Relaxed crystal structures

PbMnO3 (Pm-3m), relaxed in r2SCAN+rVV10:
{"group": "Pm-3m", "cell": {"a": 3.815}, "sites": [["Pb", "1a", 0, 0, 0], ["Mn", "1b", 0.5, 0.5, 0.5], ["O", "3c", 0, 0.5, 0.5]]}

Pb2FeMoO6 (Fm-3m), relaxed in r2SCAN+rVV10:
{"group": "Fm-3m", "cell": {"a": 7.92}, "sites": [["Pb", "8c", 0.25, 0.25, 0.25], ["Fe", "4a", 0, 0, 0], ["Mo", "4b", 0.5, 0.5, 0.5], ["O", "24e", 0.2551, 0, 0]]}

CaPbFe2O6 (Fm-3m), relaxed in r2SCAN+rVV10:
{"group": "Fm-3m", "cell": {"a": 7.592}, "sites": [["Pb", "4a", 0, 0, 0], ["Ca", "4b", 0.5, 0.5, 0.5], ["Fe", "8c", 0.25, 0.25, 0.25], ["O", "24d", 0, 0.25, 0.25]]}

CaPbFe2O6 (C2/m), relaxed in r2SCAN+rVV10:
{"group": "C2/m", "cell": {"a": 5.411, "b": 9.19, "c": 5.764, "beta": 106.64}, "sites": [["Pb", "2a", 0, 0, 0], ["Fe", "4g", 0, 0.3315, 0], ["Ca", "2d", 0.5, 0, 0.5], ["O", "4i", 0.6993, 0, 0.1953], ["O", "8j", 0.2452, 0.1703, 0.1957]]}

Na2Pb2Fe5O11 (P1), relaxed in r2SCAN+rVV10:
{"group": "P1", "cell": {"a": 5.173, "b": 5.793, "c": 9.316, "alpha": 90.62, "beta": 90.67, "gamma": 106}, "sites": [["Na", "1a", 0, 0, 0], ["Na", "1a", 0.0192, 0.0079, 0.3049], ["Pb", "1a", 0.137, 0.0823, 0.65], ["Pb", "1a", 0.5097, 0.6897, 0.6528], ["Fe", "1a", 0.0085, 0.5033, 0.1589], ["Fe", "1a", 0.508, 0.4896, 0.0037], ["Fe", "1a", 0.5142, 0.5213, 0.3115], ["Fe", "1a", 0.9843, 0.4976, 0.4643], ["Fe", "1a", 0.9955, 0.4922, 0.8459], ["O", "1a", 0.2222, 0.6809, 0.9824], ["O", "1a", 0.2325, 0.6911, 0.3228], ["O", "1a", 0.267, 0.335, 0.8387], ["O", "1a", 0.2737, 0.3174, 0.1561], ["O", "1a", 0.3033, 0.3598, 0.4898], ["O", "1a", 0.7387, 0.6926, 0.1532], ["O", "1a", 0.773, 0.3069, 0.99], ["O", "1a", 0.7765, 0.316, 0.3175], ["O", "1a", 0.7851, 0.6958, 0.8406], ["O", "1a", 0.7864, 0.7338, 0.4714], ["O", "1a", 0.8817, 0.3643, 0.6613]]}

PbMn2ThO6 (Pmc21), relaxed in r2SCAN+rVV10:
{"group": "Pmc2_1", "cell": {"a": 7.887, "b": 5.521, "c": 5.513}, "sites": [["Th", "2a", 0, 0.7472, 0.05], ["Pb", "2b", 0.5, 0.7562, 1.0397], ["Mn", "4c", 0.2515, 0.2477, 0.0192], ["O", "2a", 0, 0.8226, 0.5057], ["O", "2b", 0.5, 0.7035, 0.5012], ["O", "4c", 0.191, 0.4744, 0.2945], ["O", "4c", 0.2554, 0.0398, 0.7273]]}

PbMn2ThO6 (Pmc21), relaxed in PBE+U:
{"group": "Pmc2_1", "cell": {"a": 8.085, "b": 5.587, "c": 5.676}, "sites": [["Th", "2a", 0, 0.741, 0.053], ["Pb", "2b", 0.5, 0.7538, 0.033], ["Mn", "4c", 0.2503, 0.2451, 0.006], ["O", "2a", 0, 0.8374, 0.4825], ["O", "2b", 0.5, 0.7028, 0.4782], ["O", "4c", 0.1837, 0.4728, 0.2924], ["O", "4c", 0.2568, 0.0488, 0.696]]}

PbMn2ZrO6 (Pmc21), relaxed in r2SCAN+rVV10:
{"group": "Pmc2_1", "cell": {"a": 7.856, "b": 5.209, "c": 5.508}, "sites": [["Zr", "2a", 0, 0.7314, 0.075], ["Pb", "2b", 0.5, 0.7526, -0.034], ["Mn", "4c", 0.2429, 0.2385, -0.0069], ["O", "2a", 0, 0.877, 0.4483], ["O", "2b", 0.5, 0.7113, 0.4928], ["O", "4c", 0.1659, 0.453, 0.2988], ["O", "4c", 0.2528, 0.0794, 0.6663]]}

PbCr3O6 (C2/m), relaxed in r2SCAN+rVV10:
{"group": "C2/m", "cell": {"a": 5.034, "b": 8.663, "c": 6.076, "beta": 105.19}, "sites": [["Cr", "2a", 0, 0, 0], ["Cr", "4g", 0, 0.3306, 0], ["Pb", "2d", 0.5, 0, 0.5], ["O", "4i", 0.7156, 0, 0.1711], ["O", "8j", 0.2266, 0.1623, 0.1762]]}
